Relaxed structures from a DFT study of these cases:
- the reaction O-H* + SiMe2(NMe2)2 → O-SiMe2(NMe2)* + HNMe2 (SiMe2(NMe2)2 = bis(dimethylamino)dimethylsilane) on TiN(111), with a full layer of O in the places of the next N, and H on one O in three
- the reaction SiMe2(NMe2)2 → SiC6H18N2(H)* (in which the surface's O-H bond parts, with what it took from the surface in brackets; SiMe2(NMe2)2 = bis(dimethylamino)dimethylsilane) on TiN(111), with a full layer of O in the places of the next N, and H on one O in three
- bis(dimethylamino)dimethylsilane adsorbed on TiN(111), with a full layer of O in the places of the next N, and H on one O in three

They can include metastable forms and reference structures, such as a clean host or a free molecule. Learned potentials proposed many of the starting structures, and made any amorphous part.

A slab (C4H15N37O24SiTi48), relaxed in r2SCAN+rVV10 with the first 48 atoms held:
129
Lattice="10.3475 0 0 -5.1737 8.9612 0 0 0 32.5" pbc="T T F"
O 1.725 0 6
O 6.898 0 6
O -0.862 1.494 6
O 4.312 1.494 6
O 1.725 2.987 6
O 6.898 2.987 6
O -0.862 4.481 6
O 4.312 4.481 6
O -3.449 5.974 6
O 1.725 5.974 6
O -0.862 7.468 6
O 4.312 7.468 6
Ti 3.449 0 6.95
Ti 8.623 0 6.95
Ti 0.862 1.494 6.95
Ti 6.036 1.494 6.95
Ti -1.725 2.987 6.95
Ti 3.449 2.987 6.95
Ti 0.862 4.481 6.95
Ti 6.036 4.481 6.95
Ti -1.725 5.974 6.95
Ti 3.449 5.974 6.95
Ti -4.312 7.468 6.95
Ti 0.862 7.468 6.95
N 0 0 8.169
N 5.174 0 8.169
N 2.587 1.494 8.169
N 7.761 1.494 8.169
N 0 2.987 8.169
N 5.174 2.987 8.169
N -2.587 4.481 8.169
N 2.587 4.481 8.169
N 0 5.974 8.169
N 5.174 5.974 8.169
N -2.587 7.468 8.169
N 2.587 7.468 8.169
Ti 1.725 0 9.389
Ti 6.898 0 9.389
Ti -0.862 1.494 9.389
Ti 4.312 1.494 9.389
Ti 1.725 2.987 9.389
Ti 6.898 2.987 9.389
Ti -0.862 4.481 9.389
Ti 4.312 4.481 9.389
Ti -3.449 5.974 9.389
Ti 1.725 5.974 9.389
Ti -0.862 7.468 9.389
Ti 4.312 7.468 9.389
N 0.857 1.497 10.611
N 6.035 1.496 10.613
N -1.721 2.985 10.614
N 3.454 2.988 10.611
N 0.86 4.477 10.613
N 6.033 4.478 10.612
N -1.725 5.976 10.612
N 3.447 5.979 10.613
N -4.308 7.467 10.612
N 0.867 7.466 10.613
N -1.725 8.956 10.612
N 3.445 8.956 10.611
Ti 2.584 1.494 11.825
Ti 7.76 1.49 11.839
Ti 0 2.991 11.847
Ti 5.178 2.985 11.845
Ti 2.587 4.483 11.837
Ti 7.759 4.478 11.837
Ti 0 5.974 11.836
Ti 5.171 5.975 11.838
Ti -2.591 7.465 11.843
Ti 0.003 8.959 11.835
Ti 5.17 8.958 11.834
Ti 2.588 7.467 11.852
N -0.862 1.495 13.07
N 4.316 1.506 13.059
N 1.71 2.984 13.061
N 6.884 2.987 13.067
N -0.858 4.466 13.068
N 4.315 4.477 13.07
N -3.441 5.984 13.067
N 1.731 5.984 13.069
N -0.868 7.465 13.068
N 4.295 7.465 13.07
N -3.442 8.95 13.059
N 1.733 8.947 13.069
Ti 3.489 0.071 14.24
Ti 0.901 1.421 14.242
Ti 6.078 1.425 14.242
Ti 3.368 2.987 14.239
Ti 0.898 4.546 14.242
Ti 6.074 4.552 14.249
Ti 5.958 7.465 14.24
Ti 8.646 0.043 14.266
Ti 8.54 2.98 14.25
Ti -1.681 5.901 14.251
Ti 3.476 5.925 14.27
Ti 0.808 7.463 14.26
O 0.01 0.002 15.246
O 5.162 0.006 15.243
O 2.584 4.464 15.246
O 2.586 1.491 15.259
O 7.755 1.489 15.277
O 7.759 4.48 15.269
O -0.001 5.972 15.274
O 5.175 5.978 15.273
O -0.002 2.982 15.379
O 5.174 2.984 15.376
O -2.586 7.47 15.381
O 2.581 7.458 15.503
H 0.01 3.001 16.342
H 5.179 2.982 16.339
H -2.59 7.485 16.343
Si 2.572 7.401 17.223
H 1.562 4.048 17.532
H 3.91 4.176 17.528
H 0.102 7.722 17.479
H 4.993 7.956 17.525
H 6.15 0.28 17.577
H 9.154 0.427 17.552
H 0.567 5.491 17.787
H 4.744 5.697 17.87
N 2.644 5.812 17.856
C 1.012 8.187 17.855
C 4.036 8.345 17.866
C 1.481 4.987 18.098
C 3.872 5.099 18.125
H 1.021 8.11 18.946
H 4.006 8.306 18.959
H 1.398 4.728 19.163
H 3.935 4.811 19.184

A slab (C6H22N38O24SiTi48), relaxed in r2SCAN+rVV10 with the first 48 atoms held:
139
Lattice="10.3475 0 0 -5.1737 8.9612 0 0 0 32.5" pbc="T T F"
O 1.725 0 6
O 6.898 0 6
O -0.862 1.494 6
O 4.312 1.494 6
O 1.725 2.987 6
O 6.898 2.987 6
O -0.862 4.481 6
O 4.312 4.481 6
O -3.449 5.974 6
O 1.725 5.974 6
O -0.862 7.468 6
O 4.312 7.468 6
Ti 3.449 0 6.95
Ti 8.623 0 6.95
Ti 0.862 1.494 6.95
Ti 6.036 1.494 6.95
Ti -1.725 2.987 6.95
Ti 3.449 2.987 6.95
Ti 0.862 4.481 6.95
Ti 6.036 4.481 6.95
Ti -1.725 5.974 6.95
Ti 3.449 5.974 6.95
Ti -4.312 7.468 6.95
Ti 0.862 7.468 6.95
N 0 0 8.169
N 5.174 0 8.169
N 2.587 1.494 8.169
N 7.761 1.494 8.169
N 0 2.987 8.169
N 5.174 2.987 8.169
N -2.587 4.481 8.169
N 2.587 4.481 8.169
N 0 5.974 8.169
N 5.174 5.974 8.169
N -2.587 7.468 8.169
N 2.587 7.468 8.169
Ti 1.725 0 9.389
Ti 6.898 0 9.389
Ti -0.862 1.494 9.389
Ti 4.312 1.494 9.389
Ti 1.725 2.987 9.389
Ti 6.898 2.987 9.389
Ti -0.862 4.481 9.389
Ti 4.312 4.481 9.389
Ti -3.449 5.974 9.389
Ti 1.725 5.974 9.389
Ti -0.862 7.468 9.389
Ti 4.312 7.468 9.389
N 0.86 1.5 10.612
N 6.035 1.494 10.613
N -1.719 2.988 10.614
N 3.454 2.986 10.614
N 0.861 4.479 10.613
N 6.034 4.475 10.613
N -1.728 5.976 10.613
N 3.448 5.975 10.61
N -4.31 7.467 10.612
N 0.864 7.467 10.61
N -1.728 8.957 10.613
N 3.447 8.959 10.608
Ti 0.002 0.003 11.828
Ti 2.584 1.494 11.838
Ti 7.763 1.498 11.832
Ti 2.589 4.475 11.833
Ti 7.759 4.478 11.842
Ti -0.007 5.974 11.832
Ti 5.175 5.968 11.83
Ti 2.587 7.467 11.848
Ti -0.005 8.96 11.832
Ti 0.004 2.994 11.855
Ti 5.179 2.98 11.85
Ti -2.595 7.467 11.85
N -0.861 1.495 13.071
N 4.315 1.507 13.068
N 1.709 2.985 13.069
N 6.883 2.987 13.07
N -0.858 4.465 13.072
N 4.312 4.479 13.072
N -3.439 5.982 13.067
N 1.728 5.978 13.056
N -0.867 7.465 13.073
N 4.303 7.464 13.052
N -3.44 8.95 13.065
N 1.727 8.955 13.053
Ti 3.496 0.07 14.245
Ti 0.899 1.415 14.242
Ti 6.078 1.419 14.242
Ti 3.362 2.993 14.247
Ti 0.903 4.551 14.243
Ti 6.074 4.555 14.245
Ti 5.956 7.466 14.23
Ti 8.632 0.016 14.26
Ti 8.537 2.976 14.25
Ti -1.675 5.9 14.251
Ti 3.459 5.955 14.274
Ti 0.84 7.464 14.261
O 2.584 1.49 15.276
O 7.759 1.479 15.29
O 2.589 4.484 15.284
O 7.758 4.478 15.279
O 0.005 5.979 15.293
O 5.168 5.975 15.281
O 2.593 7.473 15.297
O -0.001 8.956 15.276
O 5.169 8.951 15.279
O -0.001 2.983 15.384
O 5.172 2.987 15.381
O -2.592 7.465 15.381
H -0.002 2.987 16.346
H 5.166 2.998 16.341
H -2.613 7.461 16.342
H 2.568 7.617 16.763
H 9.796 0.781 17.186
H 5.227 6.733 17.322
H 1.158 5.923 17.429
H 0.371 8.115 17.468
H 6.623 0.516 17.731
H 2.834 5.523 17.799
N 2.376 7.587 17.844
C 2.002 6.166 18.078
C 1.206 8.472 18.07
C 9.438 0.874 18.217
H 8.604 1.576 18.219
C 5.18 6.901 18.405
H -4.204 7.3 18.736
H -0.102 1.284 18.831
Si 3.859 8.131 18.801
H 5.046 5.928 18.879
H 1.733 6.022 19.126
H 0.947 8.472 19.131
H 8.125 1.207 20.518
N 3.448 8.128 20.468
H 3.857 6.089 20.77
C 8.089 0.325 21.156
C 3.436 6.943 21.3
H 7.045 0.171 21.466
H 2.417 6.677 21.614
H 8.67 0.54 22.063
H 4.028 7.1 22.211
